Relaxed structures from a DFT study of a Ga dangling bond (backed by three N) near the interface of SiO2 on the polar faces of Al0.25Ga0.75N

They can include metastable forms and reference structures, such as a clean host or a free molecule. Learned potentials proposed many of the starting structures, and made any amorphous part.

A reaction's end (Al20FGa59H6N75O73Si33, net moment 1 μB), relaxed in r2SCAN:
267
Lattice="11.4786 0 0 -0.4415 11.4701 0 0.8757 -0.6175 24.9292" pbc="T T T"
N 2.26 8.825 0.439
N 8.456 7.169 0.506
N 4.582 11.041 0.577
N 9.359 4.144 0.677
N 6.204 4.88 0.74
N 3.257 5.704 0.709
N 0.118 6.433 0.69
N 5.388 7.913 0.677
N 0.991 3.381 0.84
N 10.712 9.546 0.835
N 7.739 10.304 0.829
N 1.829 0.397 0.862
N 10.33 1.123 0.926
N 7.18 1.888 0.859
N 4.087 2.686 0.951
Ga 10.253 7.697 1.23
Ga 4.054 9.278 1.206
Ga 6.749 0.068 1.338
Ga 3.699 0.833 1.291
Ga 11.111 4.686 1.327
Ga 7.989 5.393 1.254
Ga 1.879 7.015 1.254
Ga 7.175 8.501 1.308
Al 1.007 10.048 1.274
Ga 8.965 2.379 1.395
Ga 2.741 3.965 1.419
Al 4.979 6.158 1.371
Al 9.441 10.84 1.419
Al 0.55 1.644 1.453
Ga 5.866 3.155 1.492
N 7.982 5.433 3.239
N 1.924 6.995 3.245
N 10.225 7.704 3.206
N 4.056 9.208 3.208
N 1.05 9.966 3.191
N 6.722 0.075 3.287
N 3.676 0.841 3.268
N 0.577 1.635 3.316
N 8.918 2.394 3.338
N 11.119 4.676 3.275
N 4.957 6.202 3.273
N 7.107 8.47 3.252
N 9.391 10.779 3.292
N 5.857 3.192 3.403
N 2.757 3.985 3.353
Ga 10.727 9.487 3.846
Ga 1.901 0.314 3.861
Ga 10.268 1.111 3.905
Ga 4.07 2.639 3.934
Ga 0.983 3.427 3.939
Ga 9.34 4.196 3.915
Al 6.266 4.958 3.919
Al 3.212 5.732 3.905
Ga 0.116 6.466 3.864
Ga 8.461 7.207 3.883
Al 5.371 7.972 3.859
Al 2.332 8.742 3.868
Ga 7.605 10.261 3.901
Ga 4.52 11.005 3.901
Ga 7.153 1.859 3.96
N 1.879 0.322 5.806
N 10.249 1.099 5.836
N 6.264 4.951 5.817
N 3.175 5.736 5.813
N 0.131 6.434 5.841
N 8.459 7.226 5.835
N 5.354 8.008 5.77
N 2.347 8.716 5.796
N 10.705 9.493 5.794
N 7.124 1.825 5.896
N 4.056 2.634 5.873
N 0.942 3.437 5.873
N 9.384 4.201 5.863
N 7.553 10.294 5.855
N 4.535 10.99 5.863
Ga 0.547 1.608 6.429
Ga 8.915 2.383 6.439
Al 11.122 4.684 6.443
Al 1.87 6.964 6.415
Ga 10.239 7.719 6.434
Al 4.083 9.241 6.441
Ga 0.992 10.007 6.42
Ga 9.358 10.77 6.416
Al 6.694 0.071 6.474
Ga 3.645 0.826 6.467
Ga 5.83 3.167 6.502
Ga 2.734 3.935 6.464
Ga 8.017 5.444 6.508
Ga 4.955 6.23 6.499
Ga 7.114 8.492 6.482
N 11.112 4.657 8.335
N 1.867 6.939 8.327
N 9.347 10.76 8.349
N 6.675 0.09 8.365
N 3.604 0.868 8.411
N 0.563 1.567 8.363
N 8.908 2.372 8.358
N 2.762 3.889 8.417
N 10.203 7.732 8.382
N 7.07 8.461 8.446
N 4.113 9.212 8.352
N 0.98 10.059 8.382
N 5.791 3.204 8.464
N 7.966 5.421 8.466
N 5.001 6.226 8.495
Ga 10.234 1.085 8.949
Ga 0.057 6.451 8.933
Ga 2.323 8.75 8.892
Al 1.875 0.355 8.966
Ga 7.143 1.879 9.02
Al 4.058 2.621 9.006
Ga 0.96 3.362 8.982
Ga 9.338 4.142 9.005
Ga 3.223 5.672 9.027
Ga 10.663 9.511 8.997
Ga 7.567 10.272 8.987
Al 6.256 4.931 9.146
Ga 8.439 7.219 9.091
Al 5.36 7.992 9.144
Ga 4.475 11.029 9.065
N 1.816 0.346 10.844
N 2.273 8.703 10.843
N 10.216 1.104 10.856
N 4.031 2.652 10.868
N 0.919 3.287 10.943
N 9.368 4.084 10.938
N 11.574 6.463 10.88
N 7.596 10.281 10.9
N 7.208 1.888 10.953
N 3.151 5.717 11.039
N 8.466 7.221 11.037
N 10.663 9.525 10.994
N 4.442 10.984 11.022
N 6.277 4.929 11.117
N 5.294 8.04 11.117
Al 1.823 6.964 11.191
Ga 0.987 10.042 11.28
Ga 11.133 4.649 11.418
Ga 6.675 0.103 11.525
Al 0.481 1.499 11.501
Ga 2.698 3.858 11.493
Ga 9.325 10.824 11.507
Al 8.951 2.333 11.565
Ga 5.797 3.072 11.602
Ga 8.116 5.404 11.673
Ga 10.234 7.731 11.727
Ga 7.146 8.536 11.669
Al 3.906 9.282 11.705
Ga 3.609 0.892 11.766
Ga 4.941 6.217 11.835
O 11.693 0.967 13.134
O 5.399 2.212 13.167
H 10.518 7.807 13.232
O 3 9.251 13.243
O 6.913 -0.104 13.286
O 9.304 2.156 13.264
F 2.312 3.963 13.265
O 11.482 5.085 13.29
O 8.874 5.341 13.349
O 7.542 8.899 13.429
H 0.835 4.635 13.595
O 4.961 6.148 13.671
O 9.074 11.047 13.703
Si 10.301 1.085 13.943
Si 7.495 10.393 14.024
Si 10.13 5.238 14.303
Si 5.436 2.418 14.752
Si 3.204 9.261 14.862
O 6.558 3.593 14.972
O 4.32 10.396 15.06
O 3.931 2.792 15.22
O 10.318 3.965 15.243
Si 4.349 6.355 15.154
O 10.268 6.537 15.271
O 3.711 7.817 15.312
O 3.118 5.304 15.4
O 10.716 1.44 15.474
O 6.973 10.46 15.56
O 5.908 1.182 15.682
O 1.301 3.242 15.702
O 1.893 9.527 15.807
Si 2.842 3.774 15.875
Si 5.491 11.062 15.937
Si 11.228 2.893 16.035
O 8.032 5.513 16.064
Si 7.353 4.027 16.294
O 5.409 6.308 16.415
Si 9.145 6.666 16.435
O 8.749 8.242 16.601
O 10.96 9.713 16.731
O 8.392 2.914 16.837
Si 1.029 9.422 17.18
Si 9.53 9.404 17.445
O 3.107 3.764 17.456
O 6.258 4.132 17.489
O 5.114 10.68 17.454
O 10.852 2.993 17.616
O 8.613 10.715 17.747
Si 5.823 5.649 17.85
O 9.702 6.223 17.887
O 1.11 7.974 17.963
Si 9.316 2.904 18.179
O 1.532 10.569 18.238
O 7.134 6.243 18.652
Si 3.243 4.632 18.791
O 4.544 5.611 18.821
O 1.958 5.599 18.947
O 9.94 8.892 18.931
Si 5.499 -0.365 19.006
O 9.135 1.549 19.016
Si 8.657 5.755 19.044
Si 8.574 0.041 19.105
O 8.859 4.143 19.136
O 4.56 0.953 19.178
Si 1.491 7.103 19.301
O 7.001 0.081 19.359
Si 1.759 -0.338 19.755
O 4.559 9.79 19.844
O 3.431 3.481 19.894
O 2.138 1.22 19.951
O 2.723 7.87 20.01
Si 3.615 1.896 20.119
O 11.264 10.887 20.176
Si 10.062 9.823 20.261
O 9.084 6.464 20.421
O 11.738 6.864 20.357
O 8.739 10.727 20.393
Si 3.357 9.165 20.741
O 2.227 10.322 20.818
Si 10.365 7.12 21.164
O 10.246 8.716 21.403
O 4.315 1.907 21.568
O 5.767 -0.259 22.097
O 3.666 8.7 22.277
Si 5.23 1.148 22.629
O 10.219 6.471 22.683
O 6.164 8.615 23.144
O 5.332 4.169 23.227
O 1.564 7.291 23.211
O 11.485 4.216 23.284
O 2.731 4.694 23.33
O 6.43 1.921 23.406
O 10.15 1.894 23.378
O 8.764 4.098 23.361
O 7.411 6.244 23.392
O 1.521 0.872 23.487
O 4.676 6.591 23.521
O 8.738 8.321 23.535
Si 2.68 8.378 23.545
Ga 5.989 10.346 23.524
O 8.172 -0.574 23.56
O 10.309 10.347 23.625
Ga 7.003 3.71 23.726
Ga 1.159 5.557 23.663
Si 8.967 6.74 23.694
O 1.952 9.847 23.665
O 4.107 0.618 23.758
Si 10.183 3.44 23.787
Si 4.183 5.063 23.833
Si 6.146 7.215 23.825
Ga 11.254 0.589 23.875
Si 2.679 -0.073 24.031
Si 8.835 9.846 23.988
H 1.895 2.753 24.743
H 11.535 9.019 24.742
H 8.012 1.245 24.762
H 5.06 2.123 24.868

A reaction's end (Al20FGa59H6N75O73Si33, net moment 1 μB), relaxed in r2SCAN:
267
Lattice="11.4786 0 0 -0.4415 11.4701 0 0.8757 -0.6175 24.9292" pbc="T T T"
N 2.262 8.833 0.422
N 8.461 7.18 0.483
N 4.582 11.056 0.562
N 9.365 4.153 0.663
N 6.21 4.889 0.727
N 3.261 5.711 0.697
N 0.123 6.439 0.679
N 5.393 7.923 0.663
N 1.837 0.409 0.844
N 7.186 1.898 0.847
N 0.998 3.388 0.826
N 10.719 9.559 0.815
N 7.744 10.313 0.808
N 10.336 1.131 0.911
N 4.097 2.694 0.942
Ga 7.997 5.404 1.239
Ga 1.884 7.023 1.243
Ga 10.259 7.709 1.213
Ga 4.059 9.29 1.191
Ga 6.754 0.078 1.324
Ga 3.704 0.844 1.29
Ga 11.118 4.692 1.317
Ga 7.182 8.509 1.293
Al 1.014 10.06 1.261
Al 0.555 1.653 1.442
Ga 8.972 2.388 1.386
Ga 2.747 3.971 1.41
Al 4.984 6.167 1.357
Al 9.445 10.848 1.405
Ga 5.874 3.165 1.484
N 7.992 5.443 3.224
N 1.933 7.004 3.23
N 10.233 7.715 3.186
N 7.116 8.479 3.235
N 4.065 9.219 3.19
N 1.058 9.978 3.175
N 6.73 0.084 3.274
N 3.683 0.851 3.264
N 0.585 1.643 3.305
N 8.927 2.402 3.328
N 2.765 3.992 3.342
N 11.129 4.682 3.261
N 4.965 6.211 3.258
N 9.399 10.789 3.278
N 5.865 3.201 3.396
Ga 0.122 6.475 3.848
Al 5.38 7.983 3.844
Ga 10.735 9.495 3.836
Ga 1.907 0.322 3.856
Ga 10.277 1.118 3.899
Ga 4.077 2.65 3.932
Ga 0.991 3.436 3.935
Ga 9.351 4.205 3.905
Al 6.277 4.97 3.907
Al 3.221 5.74 3.891
Ga 8.473 7.217 3.87
Al 2.341 8.754 3.852
Ga 7.615 10.27 3.89
Ga 4.529 11.014 3.891
Ga 7.164 1.868 3.95
N 1.888 0.33 5.802
N 10.264 1.107 5.83
N 6.277 4.963 5.803
N 3.188 5.741 5.796
N 0.14 6.442 5.816
N 8.473 7.236 5.819
N 5.366 8.02 5.753
N 2.359 8.729 5.771
N 10.718 9.501 5.781
N 7.566 10.304 5.843
N 7.139 1.833 5.887
N 4.064 2.645 5.876
N 0.955 3.446 5.871
N 9.399 4.211 5.851
N 4.546 11.001 5.855
Ga 0.559 1.616 6.429
Ga 8.932 2.396 6.432
Al 11.136 4.699 6.44
Al 1.879 6.977 6.387
Ga 10.256 7.725 6.431
Al 4.09 9.248 6.43
Ga 1.005 10.009 6.417
Ga 9.373 10.775 6.41
Al 6.708 0.078 6.463
Ga 3.652 0.831 6.456
Ga 5.847 3.18 6.482
Ga 2.741 3.953 6.467
Ga 8.033 5.456 6.496
Ga 4.964 6.243 6.485
Ga 7.128 8.499 6.47
N 8.926 2.386 8.35
N 11.132 4.67 8.329
N 1.879 6.953 8.272
N 4.126 9.222 8.338
N 9.364 10.766 8.344
N 6.69 0.096 8.356
N 3.611 0.872 8.411
N 0.578 1.572 8.371
N 5.808 3.214 8.447
N 2.771 3.909 8.44
N 7.983 5.429 8.446
N 10.226 7.735 8.373
N 7.09 8.47 8.432
N 0.997 10.058 8.372
N 5.01 6.241 8.478
Ga 10.242 1.092 8.943
Ga 2.329 8.727 8.917
Al 1.877 0.34 8.963
Ga 7.165 1.887 8.998
Al 4.082 2.631 8.955
Ga 0.95 3.374 8.977
Ga 9.363 4.164 9.012
Ga 3.209 5.743 9.024
Ga 0.104 6.47 8.969
Ga 10.686 9.51 8.997
Ga 7.587 10.275 8.978
Ga 4.492 11.025 9.035
Al 6.272 4.95 9.119
Ga 8.464 7.223 9.083
Al 5.377 8.006 9.124
N 10.238 1.114 10.85
N 4.053 2.638 10.849
N 2.31 8.683 10.832
N 1.844 0.331 10.861
N 7.224 1.892 10.933
N 9.392 4.094 10.931
N 0.127 6.482 10.87
N 7.607 10.291 10.896
N 0.951 3.289 10.989
N 3.16 5.737 11.046
N 8.474 7.221 11.022
N 10.685 9.538 10.985
N 4.447 11.014 11.02
N 6.286 4.936 11.077
N 5.313 8.062 11.094
Ga 2.717 3.911 11.243
Ga 1.023 9.991 11.341
Ga 6.702 0.113 11.517
Ga 3.595 0.882 11.544
Al 0.493 1.494 11.518
Al 8.971 2.356 11.546
Ga 11.149 4.694 11.511
Ga 9.349 10.824 11.49
Ga 5.841 3.097 11.555
Al 1.796 6.995 11.589
Ga 8.133 5.406 11.684
Ga 10.27 7.714 11.714
Ga 7.168 8.53 11.657
Al 3.908 9.285 11.676
Ga 4.959 6.234 11.791
O 11.661 0.982 13.144
O 5.438 2.244 13.139
H 10.393 7.846 13.232
O 3.006 9.458 13.21
O 6.889 -0.088 13.29
F 2.991 1.138 13.289
O 9.244 2.141 13.254
O 11.393 5.062 13.269
O 8.707 5.276 13.409
O 7.496 8.906 13.428
O 5.082 6.166 13.627
O 9.062 11.043 13.681
Si 10.26 1.091 13.93
Si 7.491 10.402 14.003
Si 10.104 5.232 14.211
H 3.315 1.982 14.331
Si 5.492 2.354 14.71
Si 3.165 9.242 14.814
O 3.76 2.612 15.045
Si 4.328 6.327 15.038
O 6.422 3.609 15.062
O 3.157 5.147 15.084
O 3.532 7.714 15.134
O 4.391 10.224 15.142
O 10.171 6.545 15.206
O 10.219 4.008 15.273
O 10.654 1.458 15.463
O 7.022 10.501 15.558
O 5.81 1.124 15.674
O 1.247 3.217 15.685
Si 2.751 3.777 15.806
O 1.883 9.542 15.786
Si 11.13 2.926 16.007
Si 5.52 10.995 15.962
O 7.924 5.549 16.094
Si 7.3 4.059 16.341
O 5.261 6.302 16.399
Si 9.095 6.68 16.387
O 8.711 8.262 16.591
O 10.936 9.723 16.721
O 8.315 2.912 16.851
Si 1.008 9.423 17.151
O 3.224 3.847 17.315
Si 9.503 9.412 17.437
O 6.21 4.172 17.538
O 5.195 10.659 17.491
O 10.799 3.003 17.602
Si 5.776 5.702 17.841
O 9.659 6.237 17.844
O 8.598 10.729 17.769
O 1.092 7.972 17.928
Si 9.267 2.922 18.182
O 1.53 10.566 18.206
O 7.089 6.309 18.63
Si 3.245 4.644 18.728
O 1.931 5.574 18.844
O 4.513 5.651 18.84
O 9.923 8.891 18.919
Si 5.521 -0.395 19.041
O 9.101 1.572 19.032
Si 8.616 5.795 19.009
Si 8.573 0.05 19.135
O 8.801 4.178 19.112
O 4.558 0.912 19.158
Si 1.469 7.079 19.251
O 7.005 0.074 19.429
Si 1.761 -0.361 19.73
O 3.403 3.439 19.766
O 4.562 9.748 19.842
O 2.147 1.193 19.946
O 2.71 7.824 19.97
Si 3.621 1.874 20.085
O 11.264 10.886 20.143
Si 10.069 9.818 20.249
O 11.723 6.821 20.31
O 9.06 6.493 20.387
O 8.757 10.733 20.411
Si 3.344 9.117 20.715
O 2.217 10.274 20.78
Si 10.36 7.109 21.132
O 10.286 8.706 21.38
O 4.343 1.947 21.52
O 5.738 -0.249 22.087
O 3.654 8.658 22.247
Si 5.229 1.175 22.607
O 10.207 6.463 22.647
O 6.156 8.63 23.134
O 5.33 4.168 23.219
O 1.542 7.308 23.209
O 8.767 4.11 23.349
O 11.488 4.225 23.269
O 2.735 4.712 23.308
O 6.442 1.931 23.377
O 10.15 1.904 23.363
O 7.41 6.256 23.374
O 8.169 -0.565 23.541
O 1.516 0.878 23.467
O 4.683 6.595 23.511
O 8.744 8.33 23.505
Si 2.677 8.382 23.532
Ga 5.985 10.364 23.511
O 1.985 9.868 23.634
O 10.308 10.359 23.599
O 4.093 0.677 23.73
Ga 7.007 3.72 23.714
Ga 1.16 5.566 23.655
Si 8.967 6.748 23.671
Si 10.186 3.45 23.776
Si 4.186 5.07 23.823
Si 6.148 7.227 23.813
Ga 11.252 0.598 23.862
Si 2.685 -0.051 24.014
Si 8.835 9.855 23.967
H 1.902 2.759 24.73
H 11.54 9.031 24.722
H 8.02 1.257 24.75
H 5.064 2.127 24.859

A reaction's end (Al20FGa59H6N75O73Si33, net moment 1 μB), relaxed in r2SCAN:
267
Lattice="11.4786 0 0 -0.4415 11.4701 0 0.8757 -0.6175 24.9292" pbc="T T T"
N 2.261 8.838 0.422
N 8.46 7.185 0.487
N 4.581 11.058 0.562
N 9.363 4.156 0.663
N 6.208 4.894 0.725
N 3.259 5.716 0.697
N 0.121 6.444 0.679
N 5.392 7.927 0.664
N 1.837 0.412 0.841
N 7.184 1.901 0.844
N 0.995 3.393 0.825
N 10.718 9.564 0.817
N 7.743 10.316 0.808
N 10.334 1.134 0.91
N 4.094 2.698 0.938
Ga 7.994 5.407 1.239
Ga 1.882 7.028 1.244
Ga 10.258 7.713 1.216
Ga 4.056 9.293 1.192
Ga 6.753 0.082 1.323
Ga 3.703 0.848 1.288
Ga 11.115 4.697 1.316
Ga 7.18 8.514 1.295
Al 1.013 10.064 1.263
Al 0.553 1.656 1.438
Ga 8.969 2.392 1.385
Ga 2.745 3.975 1.408
Al 4.982 6.171 1.358
Al 9.444 10.853 1.406
Ga 5.872 3.169 1.481
N 7.988 5.447 3.224
N 1.929 7.01 3.232
N 10.231 7.719 3.191
N 7.112 8.485 3.237
N 4.061 9.223 3.194
N 1.056 9.983 3.178
N 6.727 0.089 3.273
N 3.68 0.856 3.26
N 0.582 1.648 3.301
N 8.924 2.407 3.326
N 2.763 3.998 3.339
N 11.126 4.689 3.261
N 4.962 6.216 3.259
N 9.395 10.794 3.279
N 5.863 3.206 3.391
Al 5.376 7.986 3.847
Ga 10.732 9.502 3.835
Ga 1.904 0.33 3.856
Ga 10.275 1.126 3.897
Ga 7.159 1.874 3.95
Ga 4.075 2.655 3.927
Ga 0.989 3.441 3.929
Ga 9.348 4.21 3.904
Al 6.273 4.973 3.907
Al 3.217 5.746 3.892
Ga 0.121 6.479 3.852
Ga 8.468 7.221 3.869
Al 2.337 8.757 3.857
Ga 7.61 10.275 3.89
Ga 4.525 11.02 3.891
N 1.884 0.34 5.802
N 10.26 1.117 5.828
N 9.395 4.217 5.849
N 6.272 4.967 5.803
N 3.182 5.75 5.796
N 0.138 6.448 5.825
N 8.467 7.241 5.818
N 5.36 8.024 5.758
N 2.353 8.733 5.783
N 10.712 9.51 5.782
N 7.56 10.31 5.843
N 7.132 1.839 5.887
N 4.061 2.65 5.865
N 0.951 3.452 5.86
N 4.54 11.006 5.854
Ga 0.555 1.631 6.432
Ga 8.925 2.402 6.431
Al 11.133 4.697 6.44
Al 1.878 6.978 6.402
Ga 10.247 7.731 6.421
Al 4.088 9.256 6.43
Ga 0.998 10.022 6.413
Ga 9.365 10.787 6.405
Al 6.7 0.085 6.463
Ga 3.651 0.843 6.458
Ga 5.837 3.184 6.489
Ga 2.737 3.954 6.46
Ga 8.028 5.459 6.497
Ga 4.958 6.244 6.489
Ga 7.123 8.504 6.469
N 8.917 2.393 8.347
N 11.132 4.669 8.327
N 1.878 6.954 8.305
N 4.119 9.23 8.344
N 9.353 10.78 8.338
N 6.679 0.101 8.356
N 3.609 0.884 8.409
N 0.574 1.595 8.368
N 5.798 3.221 8.45
N 2.771 3.911 8.408
N 7.982 5.434 8.448
N 10.21 7.745 8.364
N 7.081 8.475 8.432
N 0.987 10.075 8.378
N 5.006 6.24 8.481
Ga 10.242 1.109 8.938
Ga 0.069 6.464 8.929
Ga 2.326 8.753 8.886
Al 1.874 0.372 8.951
Ga 7.153 1.895 8.999
Al 4.06 2.652 8.991
Ga 0.983 3.394 9.026
Ga 9.363 4.165 9.014
Ga 3.224 5.687 9.041
Ga 10.665 9.521 8.978
Ga 7.577 10.284 8.975
Ga 4.483 11.039 9.045
Al 6.271 4.95 9.123
Ga 8.452 7.227 9.082
Al 5.37 8.004 9.125
N 1.842 0.365 10.85
N 10.229 1.122 10.843
N 2.279 8.716 10.838
N 7.219 1.894 10.93
N 4.043 2.647 10.852
N 9.387 4.104 10.934
N 11.583 6.494 10.852
N 7.597 10.296 10.892
N 0.95 3.308 10.982
N 3.163 5.745 11.045
N 8.476 7.228 11.025
N 10.668 9.548 10.969
N 4.433 11.002 11.031
N 6.283 4.941 11.083
N 5.308 8.063 11.089
Al 1.819 6.972 11.218
Ga 0.987 10.048 11.258
Ga 6.69 0.12 11.519
Ga 3.605 0.909 11.55
Al 0.485 1.533 11.505
Al 8.961 2.362 11.541
Ga 5.812 3.092 11.544
Ga 11.159 4.675 11.512
Ga 9.333 10.841 11.482
Ga 2.72 3.879 11.71
Ga 8.127 5.407 11.687
Ga 10.255 7.732 11.711
Ga 7.161 8.536 11.652
Al 3.915 9.274 11.692
Ga 4.954 6.231 11.793
O 11.666 0.985 13.127
O 5.479 2.221 13.137
O 9.246 2.142 13.248
O 11.403 5.152 13.249
H 10.489 7.879 13.219
O 3.023 9.246 13.234
O 6.888 -0.114 13.288
F 3.09 0.957 13.334
O 8.715 5.294 13.41
O 7.524 8.895 13.419
O 5.068 6.241 13.634
O 9.065 11.043 13.674
Si 10.267 1.092 13.918
Si 7.499 10.389 13.999
Si 10.115 5.254 14.204
H 3.331 1.926 14.344
Si 5.5 2.334 14.705
Si 3.181 9.187 14.851
O 3.769 2.574 15.038
O 6.41 3.601 15.077
O 3.197 5.134 15.097
Si 4.359 6.316 15.073
O 4.382 10.22 15.109
O 10.25 4.007 15.237
O 10.176 6.552 15.215
O 3.547 7.686 15.276
O 10.663 1.454 15.451
O 7.018 10.472 15.551
O 5.826 1.106 15.671
O 1.262 3.208 15.667
Si 2.769 3.755 15.784
O 1.879 9.524 15.784
Si 5.516 10.975 15.947
Si 11.146 2.922 15.987
O 7.945 5.52 16.103
Si 7.309 4.034 16.347
O 5.321 6.26 16.408
Si 9.099 6.664 16.398
O 8.699 8.242 16.6
O 10.932 9.695 16.713
O 8.337 2.89 16.834
Si 1.004 9.407 17.15
O 3.232 3.818 17.302
Si 9.501 9.392 17.435
O 5.177 10.633 17.474
O 10.816 3 17.582
O 6.242 4.137 17.565
O 8.6 10.712 17.758
Si 5.8 5.666 17.861
O 9.674 6.226 17.851
O 1.095 7.961 17.934
Si 9.288 2.903 18.167
O 1.518 10.558 18.198
Si 3.247 4.622 18.711
O 7.107 6.28 18.652
O 1.938 5.56 18.829
O 4.521 5.622 18.836
O 9.923 8.877 18.918
Si 5.517 -0.408 19.023
O 9.121 1.552 19.017
Si 8.638 5.771 19.017
Si 8.575 0.037 19.12
O 4.553 0.897 19.143
O 8.826 4.154 19.106
Si 1.482 7.063 19.25
O 7.003 0.069 19.398
Si 1.754 -0.377 19.726
O 3.393 3.421 19.756
O 4.564 9.742 19.839
O 2.148 1.174 19.951
O 2.73 7.802 19.965
Si 3.621 1.858 20.076
O 11.256 10.879 20.141
Si 10.065 9.806 20.246
O 11.742 6.811 20.32
O 9.084 6.465 20.396
O 8.747 10.716 20.401
Si 3.348 9.102 20.709
O 2.207 10.246 20.768
Si 10.376 7.099 21.138
O 10.289 8.696 21.377
O 4.351 1.941 21.506
O 5.741 -0.251 22.085
O 3.655 8.654 22.245
Si 5.232 1.175 22.601
O 10.218 6.464 22.66
O 6.157 8.632 23.134
O 5.327 4.167 23.221
O 1.54 7.313 23.21
O 8.768 4.113 23.348
O 11.49 4.224 23.271
O 2.733 4.718 23.309
O 6.444 1.932 23.37
O 10.148 1.906 23.363
O 7.413 6.259 23.376
O 8.17 -0.564 23.539
O 1.515 0.882 23.467
O 4.686 6.595 23.51
O 8.746 8.333 23.505
Si 2.676 8.385 23.53
Ga 5.986 10.365 23.511
O 1.987 9.872 23.629
O 10.308 10.36 23.597
O 4.093 0.681 23.724
Ga 7.006 3.722 23.712
Ga 1.158 5.57 23.656
Si 8.97 6.752 23.674
Si 10.185 3.452 23.775
Si 4.185 5.073 23.824
Si 6.15 7.229 23.814
Ga 11.251 0.6 23.86
Si 2.685 -0.048 24.01
Si 8.835 9.857 23.966
H 8.019 1.26 24.747
H 1.898 2.765 24.728
H 11.54 9.035 24.725
H 5.059 2.132 24.854
